Relaxed point defects in Mg8ZnN6 (P63/mcm)

Each is one defect in a periodic cell, named by the atoms that it adds and removes. Nearby atoms may have rearranged, and its site needn't be the most stable one. Unless it was free, the lattice is the bulk crystal's, which may come from another functional.

Cu in place of one Zn atom (CuMg112N84Zn13, charge -1), relaxed in r2SCAN:
210
Lattice="5.9414 0 -12.1677 2.9707 15.4362 0 14.8535 5.1454 0" pbc="T T T"
N 11.882 3.43 -12.165
N 14.855 12.006 -12.162
N 17.825 13.721 -12.161
N 14.85 15.435 -12.16
N 17.822 17.149 -12.163
Mg 7.934 3.448 -11.199
Mg 13.878 3.453 -11.201
Mg 10.865 5.144 -11.201
Mg 16.814 5.145 -11.202
Mg 7.935 6.837 -11.202
Mg 13.878 6.838 -11.204
Mg 19.847 6.792 -11.163
Mg 10.906 8.602 -11.203
Mg 16.853 8.593 -11.199
Mg 7.897 10.299 -11.199
Mg 13.837 10.293 -11.2
Mg 19.783 10.284 -11.198
Mg 10.903 11.989 -11.199
Mg 16.851 11.98 -11.197
Mg 13.868 13.746 -11.193
Mg 19.819 13.748 -11.198
Mg 10.811 15.434 -11.16
Mg 16.803 15.435 -11.195
Mg 13.868 17.125 -11.195
Mg 19.823 17.135 -11.198
Mg 22.816 18.935 -11.163
N 4.936 1.749 -9.127
Mg 8.915 1.712 -9.125
Mg 5.94 3.436 -9.125
N 7.933 3.446 -9.124
Mg 11.885 3.433 -9.125
N 13.871 3.446 -9.128
Zn 8.912 5.143 -9.124
N 10.879 5.148 -9.126
Zn 14.858 5.147 -9.126
N 16.818 5.147 -9.129
N 7.932 6.847 -9.126
N 13.87 6.848 -9.129
Mg 5.945 6.869 -9.125
Mg 11.883 6.861 -9.126
Mg 17.826 6.866 -9.127
Mg 8.915 8.573 -9.125
N 10.903 8.588 -9.127
Mg 14.851 8.576 -9.126
N 16.833 8.593 -9.127
N 7.91 10.28 -9.126
Zn 11.882 10.294 -9.125
N 13.847 10.289 -9.125
Zn 17.832 10.284 -9.125
N 19.796 10.305 -9.125
Mg 8.909 12.003 -9.125
N 10.901 11.989 -9.124
Mg 14.859 12 -9.125
N 16.847 11.989 -9.124
N 7.906 13.689 -9.126
Mg 11.887 13.722 -9.125
N 13.879 13.724 -9.121
Mg 17.825 13.721 -9.125
N 19.814 13.741 -9.125
Cu 8.904 15.438 -9.126
N 10.925 15.434 -9.124
Zn 14.845 15.435 -9.126
N 16.815 15.434 -9.123
Zn 20.799 15.445 -9.125
N 13.878 17.145 -9.123
Mg 17.817 17.15 -9.126
N 19.8 17.136 -9.126
Mg 20.795 18.862 -9.126
Mg 4.991 1.645 -7.09
Mg 4.928 5.137 -7.053
Mg 10.866 5.144 -7.05
Mg 16.814 5.146 -7.055
Mg 7.935 6.837 -7.05
Mg 13.879 6.836 -7.054
Mg 10.907 8.601 -7.051
Mg 16.854 8.592 -7.054
Mg 7.9 10.3 -7.052
Mg 13.837 10.292 -7.05
Mg 16.85 11.981 -7.051
Mg 13.868 13.747 -7.05
Mg 19.819 13.749 -7.052
Mg 7.963 13.79 -7.089
Mg 10.811 15.436 -7.087
Mg 16.803 15.437 -7.052
Mg 13.867 17.126 -7.052
Mg 19.824 17.135 -7.054
Mg 16.85 18.89 -7.054
Mg 7.933 3.447 -7.049
Mg 10.904 11.988 -7.049
N 5.949 3.43 -6.075
N 11.883 3.431 -6.087
N 8.913 5.149 -6.082
N 14.851 5.146 -6.089
N 5.941 6.863 -6.083
N 11.884 6.861 -6.088
N 17.821 6.853 -6.081
N 8.913 8.576 -6.082
N 14.853 8.575 -6.088
N 5.944 10.295 -6.083
N 11.886 10.286 -6.081
N 17.827 10.288 -6.083
N 8.921 12.006 -6.073
N 14.855 12.006 -6.081
N 5.938 13.729 -6.081
N 11.878 13.714 -6.074
N 17.824 13.722 -6.084
N 14.849 15.438 -6.081
N 11.878 17.157 -6.073
N 17.822 17.152 -6.087
N 8.91 15.436 -6.01
Mg 6.916 1.69 -5.105
Mg 3.958 3.433 -5.128
Mg 9.888 3.453 -5.116
Mg 6.959 5.143 -5.116
Mg 12.9 5.145 -5.115
Mg 3.949 6.836 -5.119
Mg 9.892 6.839 -5.116
Mg 15.831 6.834 -5.116
Mg 6.92 8.602 -5.118
Mg 12.863 8.595 -5.112
Mg 9.933 10.293 -5.114
Mg 15.871 10.287 -5.118
Mg 6.929 12.005 -5.127
Mg 12.857 11.982 -5.113
Mg 9.889 13.745 -5.104
Mg 15.826 13.746 -5.117
Mg 6.955 15.436 -5.103
Mg 12.876 15.435 -5.125
Mg 18.841 15.442 -5.119
Mg 15.828 17.132 -5.115
Mg 18.801 18.894 -5.116
Zn 2.975 5.143 -3.05
Zn 5.943 10.297 -3.051
Mg 2.97 1.716 -3.041
N 3.955 3.443 -3.047
Mg 5.942 3.431 -3.041
N 9.89 3.444 -3.041
N 6.946 5.148 -3.041
Zn 8.911 5.147 -3.041
N 12.884 5.145 -3.049
Zn 14.853 5.143 -3.025
N 3.955 6.849 -3.045
N 9.894 6.848 -3.043
N 15.836 6.848 -3.049
Mg 5.944 6.864 -3.048
Mg 11.883 6.86 -3.037
N 6.926 8.593 -3.044
Mg 8.914 8.576 -3.042
N 12.869 8.586 -3.037
Mg 14.856 8.576 -3.041
N 3.977 10.292 -3.045
N 9.922 10.289 -3.039
Zn 11.888 10.286 -3.034
N 15.862 10.291 -3.044
N 6.927 11.995 -3.047
Mg 8.915 12.003 -3.039
N 12.869 11.991 -3.038
Mg 14.857 12.007 -3.042
Mg 5.939 13.72 -3.042
N 9.896 13.731 -3.031
Mg 11.883 13.719 -3.036
N 15.836 13.738 -3.043
Mg 17.825 13.723 -3.047
N 6.94 15.435 -3.029
Zn 8.905 15.433 -3.047
N 12.884 15.437 -3.044
Zn 14.849 15.441 -3.043
N 9.891 17.138 -3.032
N 15.832 17.141 -3.039
Mg 11.878 17.152 -3.039
Mg 17.82 17.151 -3.045
Mg 14.849 18.868 -3.041
N 18.806 18.876 -3.049
Mg 0.981 1.692 -0.976
Mg 3.947 3.451 -0.97
Mg 9.888 3.453 -0.967
Mg 6.954 5.145 -0.967
Mg 12.9 5.146 -0.976
Mg 3.947 6.84 -0.971
Mg 9.89 6.837 -0.968
Mg 6.918 8.601 -0.969
Mg 12.873 8.58 -0.956
Mg 3.989 10.292 -0.97
Mg 9.931 10.292 -0.965
Mg 15.874 10.29 -0.969
Mg 6.919 11.985 -0.97
Mg 12.862 11.983 -0.965
Mg 3.949 13.742 -0.976
Mg 9.885 13.745 -0.965
Mg 15.831 13.748 -0.968
Mg 6.937 15.435 -0.956
Mg 12.897 15.439 -0.969
Mg 9.884 17.126 -0.966
Mg 15.839 17.145 -0.958
N 14.854 5.145 -0.073
N 2.967 1.721 -0.002
N 2.974 5.148 -0.002
N 8.909 5.146 -0.003
N 5.941 6.862 -0.002
N 11.88 6.855 -0.009
N 2.971 8.576 -0.002
N 8.912 8.577 -0.003
N 14.863 8.577 -0.008
N 5.944 10.29 -0.002
N 11.887 10.288 0
N 2.978 12.005 -0.009
N 14.855 12.009 0
N 5.938 13.713 -0.003
N 14.853 15.439 0
N 14.851 18.872 -0.009

Cu in place of one Zn atom (CuMg112N84Zn13, charge +1), relaxed in r2SCAN:
210
Lattice="5.9414 0 -12.1677 2.9707 15.4362 0 14.8535 5.1454 0" pbc="T T T"
N 11.877 3.425 -12.164
N 8.904 5.138 -12.161
N 11.875 6.859 -12.164
N 17.816 6.857 -12.164
N 8.911 8.583 -12.157
N 11.882 10.294 -12.165
N 17.824 10.288 -12.165
N 20.794 12.001 -12.158
N 11.885 13.719 -12.166
N 14.86 15.436 -12.16
N 20.802 15.444 -12.163
N 17.832 17.155 -12.165
N 20.801 18.876 -12.156
N 8.905 1.703 -12.15
N 20.783 8.56 -12.147
N 8.914 12.023 -12.149
Mg 7.926 3.441 -11.198
Mg 13.871 3.451 -11.2
Mg 10.86 5.14 -11.199
Mg 16.792 5.145 -11.204
Mg 7.935 6.838 -11.199
Mg 13.868 6.838 -11.201
Mg 19.795 6.802 -11.231
Mg 10.902 8.599 -11.201
Mg 16.839 8.604 -11.205
Mg 7.9 10.313 -11.202
Mg 13.838 10.291 -11.201
Mg 19.776 10.275 -11.202
Mg 10.911 11.984 -11.204
Mg 16.853 11.986 -11.204
Mg 13.895 13.742 -11.202
Mg 19.825 13.743 -11.201
Mg 10.853 15.411 -11.231
Mg 16.822 15.442 -11.199
Mg 13.874 17.121 -11.199
Mg 19.833 17.14 -11.202
Mg 22.805 18.94 -11.224
N 4.906 1.597 -9.125
Mg 8.908 1.692 -9.126
Mg 5.926 3.383 -9.125
N 7.911 3.411 -9.125
Mg 11.873 3.423 -9.125
N 13.862 3.436 -9.126
Zn 8.898 5.131 -9.126
N 10.861 5.138 -9.126
Zn 14.826 5.146 -9.125
N 16.79 5.144 -9.126
Mg 5.939 6.841 -9.126
N 7.928 6.847 -9.126
Mg 11.867 6.858 -9.126
N 13.856 6.851 -9.127
Mg 17.767 6.859 -9.127
Mg 8.898 8.593 -9.126
N 10.888 8.595 -9.127
Mg 14.843 8.575 -9.126
N 16.835 8.603 -9.125
N 7.912 10.346 -9.126
Zn 11.885 10.281 -9.127
N 13.847 10.296 -9.125
Zn 17.82 10.298 -9.126
N 19.783 10.253 -9.125
N 10.913 11.998 -9.126
Mg 14.868 11.999 -9.125
N 16.855 11.998 -9.126
Mg 8.934 12.064 -9.124
Mg 11.936 13.692 -9.123
N 13.907 13.735 -9.125
Mg 17.835 13.726 -9.126
N 19.826 13.732 -9.125
N 7.985 13.882 -9.125
N 10.851 15.369 -9.125
Zn 14.881 15.439 -9.124
N 16.843 15.447 -9.124
Zn 20.798 15.433 -9.126
Cu 9.006 15.539 -9.125
N 13.861 17.121 -9.125
Mg 17.848 17.164 -9.124
N 19.851 17.158 -9.125
Mg 20.808 18.907 -9.124
Mg 7.926 3.442 -7.052
Mg 10.858 5.14 -7.052
Mg 7.932 6.837 -7.054
Mg 13.867 6.839 -7.054
Mg 10.9 8.599 -7.052
Mg 13.873 17.12 -7.05
Mg 16.843 18.886 -7.053
Mg 4.943 1.659 -7.019
Mg 4.922 5.132 -7.048
Mg 16.795 5.147 -7.048
Mg 16.839 8.604 -7.045
Mg 7.9 10.311 -7.05
Mg 13.837 10.293 -7.049
Mg 10.914 11.983 -7.047
Mg 16.853 11.987 -7.047
Mg 13.897 13.743 -7.047
Mg 19.824 13.741 -7.049
Mg 7.955 13.793 -7.025
Mg 10.855 15.413 -7.019
Mg 16.821 15.44 -7.05
Mg 19.832 17.136 -7.048
N 5.929 3.415 -6.102
N 11.877 3.425 -6.088
N 8.903 5.138 -6.091
N 14.847 5.146 -6.089
N 5.94 6.856 -6.091
N 11.874 6.861 -6.088
N 17.817 6.856 -6.082
N 8.909 8.582 -6.095
N 14.849 8.577 -6.083
N 5.949 10.297 -6.087
N 11.881 10.294 -6.087
N 17.823 10.288 -6.084
N 8.915 12.022 -6.103
N 14.859 12.007 -6.082
N 5.949 13.729 -6.096
N 11.887 13.72 -6.089
N 17.831 13.722 -6.083
N 14.86 15.436 -6.084
N 11.877 17.139 -6.101
N 17.831 17.154 -6.084
N 8.912 15.437 -6.042
Mg 6.917 1.693 -5.11
Mg 3.94 3.452 -5.11
Mg 9.882 3.45 -5.119
Mg 6.953 5.142 -5.118
Mg 12.896 5.146 -5.122
Mg 3.95 6.834 -5.115
Mg 9.881 6.836 -5.118
Mg 15.822 6.836 -5.115
Mg 6.922 8.603 -5.118
Mg 12.854 8.602 -5.118
Mg 9.93 10.293 -5.115
Mg 15.87 10.295 -5.111
Mg 6.927 11.993 -5.114
Mg 12.864 11.986 -5.113
Mg 9.896 13.732 -5.097
Mg 15.838 13.747 -5.111
Mg 6.943 15.431 -5.095
Mg 12.905 15.432 -5.111
Mg 18.85 15.436 -5.117
Mg 15.827 17.126 -5.119
Mg 18.797 18.893 -5.12
N 12.88 5.145 -3.054
Mg 11.876 6.861 -3.057
Mg 14.849 8.576 -3.053
Mg 17.824 17.149 -3.06
Mg 14.848 18.864 -3.063
N 18.807 18.877 -3.051
Mg 2.964 1.713 -3.041
N 3.949 3.44 -3.037
Mg 5.937 3.427 -3.027
N 9.89 3.443 -3.045
Zn 2.968 5.144 -3.039
N 6.941 5.143 -3.044
Zn 8.906 5.145 -3.044
Zn 14.848 5.141 -3.042
N 3.951 6.846 -3.04
N 9.888 6.848 -3.044
N 15.83 6.847 -3.043
Mg 5.94 6.86 -3.04
N 6.922 8.589 -3.043
Mg 8.91 8.578 -3.041
N 12.861 8.587 -3.044
N 3.978 10.292 -3.041
Zn 5.943 10.292 -3.044
N 9.917 10.293 -3.044
Zn 11.884 10.292 -3.042
N 15.855 10.29 -3.037
N 6.927 11.994 -3.041
Mg 8.915 12.007 -3.024
N 12.868 11.992 -3.04
Mg 14.856 12.009 -3.037
Mg 5.941 13.718 -3.035
N 9.9 13.733 -3.033
Mg 11.89 13.722 -3.029
N 15.839 13.736 -3.038
Mg 17.827 13.722 -3.042
N 6.943 15.435 -3.032
Zn 8.911 15.433 -3.043
N 12.891 15.438 -3.039
Zn 14.857 15.439 -3.04
N 9.894 17.138 -3.038
Mg 11.882 17.149 -3.032
N 15.837 17.141 -3.044
Mg 0.971 1.693 -0.972
Mg 3.942 3.45 -0.964
Mg 9.884 3.456 -0.97
Mg 6.953 5.146 -0.969
Mg 12.88 5.142 -0.991
Mg 3.944 6.835 -0.967
Mg 9.882 6.837 -0.97
Mg 6.913 8.6 -0.968
Mg 12.852 8.594 -0.972
Mg 3.989 10.294 -0.969
Mg 9.931 10.291 -0.969
Mg 15.866 10.289 -0.965
Mg 6.92 11.982 -0.967
Mg 12.864 11.978 -0.967
Mg 3.947 13.732 -0.986
Mg 9.898 13.75 -0.965
Mg 15.837 13.75 -0.964
Mg 6.965 15.434 -0.965
Mg 12.91 15.441 -0.964
Mg 9.887 17.126 -0.966
Mg 15.836 17.141 -0.97
N 8.905 5.145 -0.001
N 14.852 5.145 -0.041
N 8.909 8.577 0.001
N 8.916 12.005 -0.003
N 11.891 13.722 0.001

Cu in place of one Zn atom (CuMg112N84Zn13, atomic moments summing to 0.9 μB), relaxed in r2SCAN:
210
Lattice="5.9414 0 -12.1677 2.9707 15.4362 0 14.8535 5.1454 0" pbc="T T T"
N 8.906 1.712 -12.159
N 11.878 3.43 -12.166
N 8.91 5.146 -12.164
N 8.912 8.58 -12.166
N 20.793 8.569 -12.16
N 17.825 10.29 -12.166
N 8.916 12.014 -12.165
N 20.797 12.006 -12.164
N 17.827 13.724 -12.165
N 14.853 15.437 -12.161
N 20.799 15.443 -12.164
N 17.828 17.157 -12.166
N 20.797 18.875 -12.165
Mg 7.931 3.448 -11.198
Mg 13.873 3.454 -11.199
Mg 10.863 5.144 -11.198
Mg 16.805 5.146 -11.201
Mg 7.936 6.84 -11.198
Mg 13.873 6.838 -11.2
Mg 19.814 6.807 -11.203
Mg 10.904 8.598 -11.199
Mg 16.843 8.601 -11.2
Mg 7.901 10.305 -11.199
Mg 13.836 10.291 -11.2
Mg 19.779 10.285 -11.199
Mg 10.907 11.983 -11.202
Mg 16.85 11.984 -11.199
Mg 13.88 13.742 -11.199
Mg 19.822 13.746 -11.199
Mg 10.839 15.419 -11.203
Mg 16.813 15.441 -11.198
Mg 13.871 17.126 -11.198
Mg 19.829 17.14 -11.199
Mg 22.814 18.935 -11.198
N 4.922 1.673 -9.125
Mg 8.898 1.694 -9.127
Mg 5.928 3.404 -9.125
N 7.919 3.428 -9.125
Mg 11.876 3.423 -9.125
N 13.866 3.44 -9.126
Zn 8.903 5.137 -9.125
N 10.87 5.139 -9.126
Zn 14.846 5.144 -9.126
N 16.81 5.149 -9.126
N 7.928 6.848 -9.126
N 13.865 6.846 -9.126
Mg 5.939 6.852 -9.126
Mg 11.876 6.858 -9.126
Mg 17.797 6.869 -9.126
Mg 8.905 8.587 -9.126
N 10.895 8.587 -9.126
Mg 14.846 8.577 -9.125
N 16.832 8.597 -9.126
N 7.91 10.319 -9.126
Zn 11.88 10.287 -9.126
N 13.844 10.292 -9.125
Zn 17.825 10.291 -9.126
N 19.791 10.274 -9.126
Mg 8.922 12.039 -9.126
N 10.906 11.992 -9.126
Mg 14.86 12.001 -9.126
N 16.848 11.993 -9.126
Mg 11.905 13.705 -9.125
N 13.887 13.731 -9.125
Mg 17.827 13.724 -9.126
N 19.817 13.732 -9.126
N 7.969 13.802 -9.126
N 10.873 15.394 -9.125
Zn 14.862 15.436 -9.126
N 16.829 15.444 -9.126
Zn 20.797 15.436 -9.126
Cu 8.958 15.517 -9.125
N 13.857 17.128 -9.125
Mg 17.841 17.159 -9.126
N 19.838 17.154 -9.125
Mg 20.819 18.892 -9.124
Mg 7.93 3.447 -7.053
Mg 4.925 5.14 -7.052
Mg 10.863 5.143 -7.053
Mg 16.806 5.147 -7.051
Mg 7.935 6.839 -7.053
Mg 13.874 6.839 -7.052
Mg 10.904 8.599 -7.053
Mg 16.844 8.602 -7.051
Mg 7.901 10.304 -7.052
Mg 13.836 10.292 -7.051
Mg 16.849 11.985 -7.052
Mg 13.881 13.743 -7.051
Mg 19.821 13.745 -7.053
Mg 7.963 13.79 -7.053
Mg 16.811 15.44 -7.053
Mg 13.869 17.125 -7.052
Mg 19.829 17.139 -7.052
Mg 16.844 18.888 -7.054
Mg 4.961 1.661 -7.047
Mg 10.908 11.983 -7.05
Mg 10.841 15.419 -7.048
N 5.939 3.424 -6.091
N 11.878 3.429 -6.085
N 8.909 5.145 -6.087
N 14.85 5.146 -6.089
N 5.942 6.86 -6.086
N 11.88 6.861 -6.085
N 17.82 6.859 -6.081
N 8.912 8.58 -6.087
N 14.851 8.577 -6.083
N 5.945 10.296 -6.088
N 11.883 10.291 -6.083
N 17.825 10.292 -6.084
N 8.918 12.013 -6.087
N 14.855 12.007 -6.082
N 5.946 13.729 -6.088
N 11.884 13.717 -6.08
N 17.826 13.724 -6.085
N 14.853 15.437 -6.085
N 11.876 17.147 -6.09
N 17.827 17.154 -6.086
N 8.913 15.438 -6.031
Mg 6.916 1.692 -5.106
Mg 3.949 3.449 -5.117
Mg 9.882 3.451 -5.117
Mg 6.956 5.142 -5.117
Mg 12.898 5.146 -5.119
Mg 3.949 6.839 -5.116
Mg 9.887 6.839 -5.117
Mg 15.827 6.837 -5.116
Mg 6.92 8.603 -5.118
Mg 12.858 8.6 -5.116
Mg 9.931 10.294 -5.114
Mg 15.87 10.294 -5.114
Mg 6.928 11.996 -5.12
Mg 12.861 11.984 -5.112
Mg 9.893 13.738 -5.1
Mg 15.831 13.748 -5.114
Mg 6.952 15.436 -5.102
Mg 12.893 15.436 -5.116
Mg 18.845 15.441 -5.118
Mg 15.827 17.129 -5.117
Mg 18.801 18.894 -5.118
N 12.883 5.146 -3.052
N 18.807 18.878 -3.051
Mg 2.967 1.716 -3.042
N 3.951 3.445 -3.041
Mg 5.939 3.43 -3.037
N 9.891 3.446 -3.044
Zn 2.971 5.147 -3.042
N 6.944 5.146 -3.043
Zn 8.909 5.148 -3.043
Zn 14.851 5.144 -3.035
N 3.953 6.85 -3.042
N 9.892 6.85 -3.045
N 15.833 6.85 -3.046
Mg 5.942 6.863 -3.044
Mg 11.88 6.861 -3.046
N 6.924 8.592 -3.044
Mg 8.912 8.578 -3.041
N 12.865 8.589 -3.041
Mg 14.853 8.577 -3.044
N 3.978 10.293 -3.044
Zn 5.943 10.295 -3.047
N 9.92 10.292 -3.041
Zn 11.886 10.291 -3.039
N 15.859 10.293 -3.04
N 6.927 11.995 -3.044
Mg 8.915 12.006 -3.034
N 12.868 11.994 -3.038
Mg 14.856 12.009 -3.039
Mg 5.941 13.72 -3.039
N 9.897 13.734 -3.031
Mg 11.886 13.722 -3.034
N 15.836 13.741 -3.04
Mg 17.825 13.724 -3.045
N 6.941 15.437 -3.032
Zn 8.909 15.435 -3.045
N 12.888 15.44 -3.04
Zn 14.853 15.443 -3.041
N 9.893 17.14 -3.034
N 15.836 17.143 -3.043
Mg 11.88 17.152 -3.038
Mg 17.824 17.15 -3.05
Mg 14.849 18.867 -3.049
Mg 0.975 1.692 -0.975
Mg 3.942 3.452 -0.966
Mg 9.888 3.458 -0.97
Mg 6.955 5.146 -0.969
Mg 12.892 5.145 -0.983
Mg 3.947 6.839 -0.969
Mg 9.887 6.838 -0.971
Mg 6.917 8.601 -0.97
Mg 12.861 8.592 -0.966
Mg 3.989 10.294 -0.971
Mg 9.93 10.291 -0.968
Mg 15.869 10.288 -0.966
Mg 6.919 11.983 -0.969
Mg 12.863 11.983 -0.966
Mg 3.949 13.739 -0.983
Mg 9.89 13.748 -0.964
Mg 15.833 13.75 -0.966
Mg 6.952 15.436 -0.962
Mg 12.904 15.443 -0.965
Mg 9.886 17.128 -0.965
Mg 15.838 17.143 -0.965
N 14.853 5.147 -0.051
N 8.909 5.146 -0.001
N 5.94 6.861 0
N 11.877 6.859 -0.002
N 8.91 8.576 -0.001
N 5.941 10.29 -0.001
N 8.914 12.004 0
N 5.941 13.716 -0.002

Ag in place of one Mg atom (AgMg47N36Zn6, charge -1), loosely relaxed in r2SCAN:
90
Lattice="8.9121 5.1454 0 0 10.2908 0 0 0 12.1677" pbc="T T T"
N 0.003 3.432 0.006
N 5.935 3.441 0
N 0.002 6.866 0.008
N 5.939 10.294 0.005
Mg 2.038 3.433 0.928
Mg 7.934 6.797 0.941
Mg 2.039 6.871 0.932
Mg 4.924 8.582 0.937
Mg 4.924 12.007 0.936
Mg 7.933 13.793 0.943
Mg 4.924 5.147 0.971
Mg 7.893 10.295 0.956
Ag 1.954 10.245 1.086
Mg 0.005 3.425 2.981
N 1.998 3.437 3.018
Zn 2.967 5.147 3.02
N 4.939 5.15 3.038
N 7.93 6.846 3.029
Mg 0.006 6.868 2.977
N 1.998 6.86 3.024
Mg 5.942 6.87 3.036
N 4.944 8.594 3.03
Zn 5.936 10.292 3.007
N 7.91 10.294 3.029
Mg 2.946 11.967 3.037
N 4.943 11.994 3.026
Mg 5.94 13.715 3.029
N 7.93 13.742 3.029
Mg 2.947 8.614 3.074
Zn 0.028 10.292 3.075
N 1.951 10.296 3.323
Mg 1.993 3.437 5.102
Mg 4.929 5.148 5.103
Mg 1.992 6.85 5.109
Mg 7.951 6.839 5.11
Mg 4.961 8.606 5.114
Mg 7.9 10.292 5.096
Mg 4.953 11.978 5.11
Mg 7.95 13.747 5.11
Mg 1.97 10.297 5.264
N 2.98 1.723 6.138
N 0.006 3.429 6.074
N 2.97 5.141 6.068
N 8.909 5.146 6.134
N 0.004 6.859 6.075
N 5.942 6.864 6.085
N 2.983 8.57 6.131
N 5.941 10.29 6.079
N 5.941 13.719 6.08
Mg 3.938 3.441 7.05
Mg 1.006 5.139 7.05
Mg 6.967 5.143 7.039
Mg 3.933 6.845 7.047
Mg 6.937 8.61 7.047
Mg 6.931 11.968 7.043
Mg 0.973 1.71 7.099
Mg 0.976 8.577 7.095
Mg 4.004 10.289 7.104
N 3.969 3.46 9.1
N 1.002 5.14 9.13
Zn 2.965 5.145 9.094
N 6.928 5.142 9.092
N 3.968 6.827 9.097
Mg 5.949 6.866 9.083
N 0.985 8.587 9.145
N 6.93 8.589 9.127
N 6.93 11.986 9.124
Mg 5.949 13.714 9.08
N 0.989 1.695 9.151
Mg 2.984 1.731 9.2
Mg 0.007 3.42 9.201
Zn 8.9 5.145 9.161
Mg 0.007 6.864 9.18
Mg 2.982 8.559 9.216
N 3.976 10.288 9.151
Zn 5.936 10.29 9.162
Mg 1.008 1.632 11.232
Mg 3.979 3.499 11.167
Mg 1.034 5.148 11.213
Mg 6.897 5.142 11.16
Mg 3.983 6.782 11.163
Mg 0.997 8.645 11.22
Mg 6.901 8.577 11.211
Mg 3.94 10.294 11.227
Mg 6.905 12.003 11.207
N 3.041 1.833 11.998
N 8.769 5.149 12.028
N 3.05 8.457 11.983
N 2.983 5.148 12.16
N 5.934 6.847 12.163

Ag in place of one Mg atom (AgMg47N36Zn6, charge +1), loosely relaxed in r2SCAN:
90
Lattice="8.9121 5.1454 0 0 10.2908 0 0 0 12.1677" pbc="T T T"
N 0.005 0.006 0.014
N 5.941 3.44 0.032
N 2.967 5.138 0.01
N 2.963 8.566 0.034
Mg 2.012 3.404 0.934
Mg 4.925 5.177 0.943
Mg 1.959 6.824 0.941
Mg 7.959 6.895 0.938
Mg 4.97 8.588 0.946
Mg 1.961 10.299 0.942
Mg 7.885 10.273 0.93
Mg 4.953 11.991 0.942
Mg 7.942 13.746 0.947
N 2.182 3.362 3.032
Mg 5.929 3.451 2.972
Ag 0.127 3.588 3.029
Zn 2.967 5.178 3.022
N 4.923 5.166 3.034
N 1.958 6.822 3.03
N 7.956 6.836 3.035
Mg 2.953 8.545 2.978
N 4.938 8.595 3.036
Zn 0.032 10.29 3.028
N 1.956 10.261 3.036
Zn 5.84 10.303 3.026
N 7.759 10.343 3.034
N 4.983 12.017 3.033
N 7.916 13.774 3.036
Mg 5.933 6.892 3.093
Mg 3.035 11.902 3.096
Mg 8.89 12.033 3.092
Mg 1.998 3.423 5.136
Mg 4.924 5.134 5.123
Mg 1.994 6.842 5.119
Mg 7.985 6.892 5.133
Mg 4.935 8.609 5.126
Mg 1.954 10.255 5.128
Mg 7.877 10.254 5.139
Mg 4.995 12.008 5.123
Mg 7.909 13.767 5.125
N 5.946 6.867 6.015
N 2.978 11.988 6.038
N 8.904 11.999 6.015
N 0.002 0.005 6.063
N 5.941 3.437 6.088
N 2.967 5.139 6.054
N 2.96 8.564 6.098
N 5.935 10.287 6.074
N 0.004 3.428 6.153
Mg 6.959 5.172 7.044
Mg 3.953 6.824 7.043
Mg 0.951 8.582 7.048
Mg 3.989 10.306 7.049
Mg 6.932 11.973 7.048
Mg 0.998 1.674 7.062
Mg 3.939 3.444 7.05
Mg 1.017 5.14 7.052
Mg 6.894 8.588 7.063
N 0.991 1.689 9.111
N 3.958 3.442 9.116
Mg 5.949 3.435 9.088
N 1.009 5.142 9.112
Zn 2.971 5.142 9.112
N 6.948 5.15 9.12
N 3.948 6.844 9.114
N 0.976 8.581 9.116
Mg 2.965 8.575 9.061
N 6.914 8.583 9.113
Mg 8.911 8.569 9.085
Zn -0.001 10.288 9.114
N 3.975 10.284 9.115
Zn 5.941 10.292 9.113
N 6.925 11.99 9.119
Mg 0.001 6.852 9.161
Mg 5.934 6.859 9.158
Mg 2.979 12.004 9.165
Mg 0.968 1.681 11.163
Mg 3.963 3.461 11.184
Mg 1.02 5.119 11.174
Mg 6.967 5.149 11.198
Mg 3.918 6.846 11.185
Mg 0.987 8.601 11.185
Mg 6.918 8.605 11.165
Mg 3.987 10.267 11.181
Mg 6.905 11.982 11.191
N 0.007 3.43 12.1
N 2.974 11.992 12.13
N 5.944 6.87 12.161
N 5.933 10.285 12.163
N 8.901 12 12.163
